Relaxed surfaces of Ho4MgS7 (Cm)

Miller indices refer to the conventional cell with roughly a = 12.6 Å, b = 3.8 Å, c = 11.5 Å, beta = 104.9°. A slab's termination, or an adsorbate's site, needn't be the most stable one. Unless it was free, the lattice is the bulk crystal's, which may come from another functional.

A (010) slab (16 Ho, 4 Mg and 28 S atoms), relaxed in r2SCAN with the first 24 atoms held:
48
Lattice="11.4177 0 0 3.2505 12.0806 0 0 0 21.0017" pbc="T T F"
S 11.282 1.917 9.557
Ho 2.922 2.321 9.557
S 8.05 2.95 9.557
Mg 6.008 4.674 9.557
S 10.402 5.575 9.557
Ho 1.623 6.025 9.557
S 4.221 6.477 9.557
Ho 8.43 7.424 9.557
S 6.474 9.272 9.557
Ho 11.728 9.729 9.557
S 3.256 10.126 9.557
S 8.824 12.078 9.557
S 2.596 0.437 11.444
Ho 6.805 1.384 11.444
S 4.849 3.232 11.444
Ho 10.103 3.688 11.444
S 1.631 4.086 11.444
S 7.199 6.038 11.444
S 12.908 7.957 11.444
Ho 4.547 8.361 11.444
S 9.675 8.99 11.444
Mg 7.634 10.714 11.444
S 12.027 11.616 11.444
Ho 3.248 12.065 11.444
S 9.364 1.233 6.682
S 5.439 10.931 6.758
S 1.514 3.947 7.736
S 6.86 6.439 7.696
Ho 3.279 11.982 7.728
Ho 6.847 1.509 7.825
S 4.862 3.056 7.8
Ho 10.359 3.563 7.806
S 13.173 8.095 7.804
Ho 4.702 8.295 7.794
S 9.738 9.201 7.867
Mg 7.677 10.498 7.91
S 8.112 3.16 13.135
Mg 6.052 4.458 13.092
S 11.548 2.054 13.198
Ho 3.076 2.255 13.208
Ho 8.472 7.549 13.177
S 6.487 9.096 13.201
Ho 11.984 9.604 13.196
S 5.235 0.398 13.305
Ho 1.654 5.941 13.274
S 3.139 9.987 13.265
S 3.814 4.89 14.243
S 10.99 7.273 14.32

A (010) slab with CO added as an adsorbate (1 C, 16 Ho, 4 Mg, 1 O and 28 S atoms), relaxed in r2SCAN with the first 24 atoms held:
50
Lattice="11.4177 0 0 3.2505 12.0806 0 0 0 21.0017" pbc="T T F"
S 9.364 1.233 5.432
S 5.439 10.931 5.508
S 6.86 6.439 6.446
S 1.514 3.947 6.486
Ho 4.702 8.295 6.544
Ho 3.279 11.982 6.478
Ho 6.847 1.509 6.575
S 4.862 3.056 6.55
Ho 10.359 3.563 6.556
S 13.173 8.095 6.554
S 9.738 9.201 6.617
Mg 7.677 10.498 6.66
S 11.282 1.917 8.307
Ho 2.922 2.321 8.307
S 8.05 2.95 8.307
Mg 6.008 4.674 8.307
S 10.402 5.575 8.307
Ho 1.623 6.025 8.307
S 4.221 6.477 8.307
Ho 8.43 7.424 8.307
S 6.474 9.272 8.307
Ho 11.728 9.729 8.307
S 3.256 10.126 8.307
S 8.824 12.078 8.307
S 2.5 0.315 9.896
S 4.739 3.282 10.131
Ho 10.22 3.395 10.243
S 12.876 7.893 10.158
S 11.975 11.681 10.244
S 1.537 4.212 10.349
S 9.673 9.153 10.262
Ho 6.706 1.409 10.433
S 7.073 6.315 10.372
Ho 4.729 8.245 10.355
Mg 7.59 10.809 10.462
Ho 3.222 11.885 10.477
Mg 6.24 4.489 11.719
Ho 2.895 2.102 11.838
S 8.157 3.1 11.936
Ho 11.952 9.577 11.905
O 3.914 6.506 11.955
Ho 8.512 7.729 12.028
S 11.586 1.863 12.092
Ho 1.649 6.124 12.116
S 3.12 9.857 12.146
S 5.053 0.48 12.206
S 6.529 9.273 12.153
C 4.414 5.442 12.469
S 10.988 7.41 13.2
S 3.292 4.495 13.516

A (010) slab with CO added as an adsorbate (1 C, 16 Ho, 4 Mg, 1 O and 28 S atoms), relaxed in r2SCAN with the first 24 atoms held:
50
Lattice="11.4177 0 0 3.2505 12.0806 0 0 0 21.0017" pbc="T T F"
S 9.364 1.233 5.432
S 5.439 10.931 5.508
S 6.86 6.439 6.446
S 1.514 3.947 6.486
Ho 4.702 8.295 6.544
Ho 3.279 11.982 6.478
Ho 6.847 1.509 6.575
S 4.862 3.056 6.55
Ho 10.359 3.563 6.556
S 13.173 8.095 6.554
S 9.738 9.201 6.617
Mg 7.677 10.498 6.66
S 11.282 1.917 8.307
Ho 2.922 2.321 8.307
S 8.05 2.95 8.307
Mg 6.008 4.674 8.307
S 10.402 5.575 8.307
Ho 1.623 6.025 8.307
S 4.221 6.477 8.307
Ho 8.43 7.424 8.307
S 6.474 9.272 8.307
Ho 11.728 9.729 8.307
S 3.256 10.126 8.307
S 8.824 12.078 8.307
S 2.53 0.336 9.953
S 4.77 3.224 10.017
Ho 10.182 3.418 10.244
Ho 4.784 8.428 10.218
S 1.543 4.129 10.252
S 13.191 7.75 10.332
S 9.772 9.054 10.252
S 11.984 11.638 10.282
Ho 6.76 1.454 10.439
S 6.902 6.33 10.413
Mg 7.671 10.886 10.521
Ho 3.242 11.974 10.501
Mg 5.894 4.487 11.795
Ho 2.987 2.221 11.866
S 8.056 3.28 11.896
Ho 12.044 9.492 11.946
Ho 8.521 7.65 12.011
S 11.573 1.962 12.116
Ho 1.655 5.872 12.143
S 6.618 9.298 12.125
S 3.226 9.956 12.147
S 5.126 0.547 12.235
S 3.76 4.654 13.079
S 11.002 7.268 13.155
C 12.08 11.307 13.871
O 8.993 0.03 14.636

A (010) slab (16 Ho, 4 Mg and 28 S atoms), relaxed in r2SCAN with the first 24 atoms held:
48
Lattice="11.4177 0 0 3.2505 12.0806 0 0 0 21.0017" pbc="T T F"
S 9.364 1.233 5.432
S 5.439 10.931 5.508
S 6.86 6.439 6.446
S 1.514 3.947 6.486
Ho 4.702 8.295 6.544
Ho 3.279 11.982 6.478
Ho 6.847 1.509 6.575
S 4.862 3.056 6.55
Ho 10.359 3.563 6.556
S 13.173 8.095 6.554
S 9.738 9.201 6.617
Mg 7.677 10.498 6.66
S 11.282 1.917 8.307
Ho 2.922 2.321 8.307
S 8.05 2.95 8.307
Mg 6.008 4.674 8.307
S 10.402 5.575 8.307
Ho 1.623 6.025 8.307
S 4.221 6.477 8.307
Ho 8.43 7.424 8.307
S 6.474 9.272 8.307
Ho 11.728 9.729 8.307
S 3.256 10.126 8.307
S 8.824 12.078 8.307
S 2.526 0.335 9.951
S 4.772 3.225 10.015
Ho 10.185 3.42 10.242
S 1.545 4.134 10.249
Ho 4.795 8.431 10.219
S 13.172 7.754 10.323
S 9.776 9.051 10.254
S 11.984 11.628 10.295
Ho 6.765 1.456 10.447
S 6.902 6.337 10.414
Mg 7.676 10.896 10.522
Ho 3.239 11.977 10.511
Mg 5.897 4.49 11.794
Ho 2.988 2.222 11.863
S 8.061 3.293 11.89
Ho 12.079 9.468 11.925
Ho 8.524 7.657 12.014
S 11.58 1.969 12.114
Ho 1.658 5.864 12.147
S 6.621 9.305 12.123
S 3.229 9.944 12.148
S 5.117 0.554 12.232
S 3.765 4.656 13.077
S 11.019 7.283 13.156
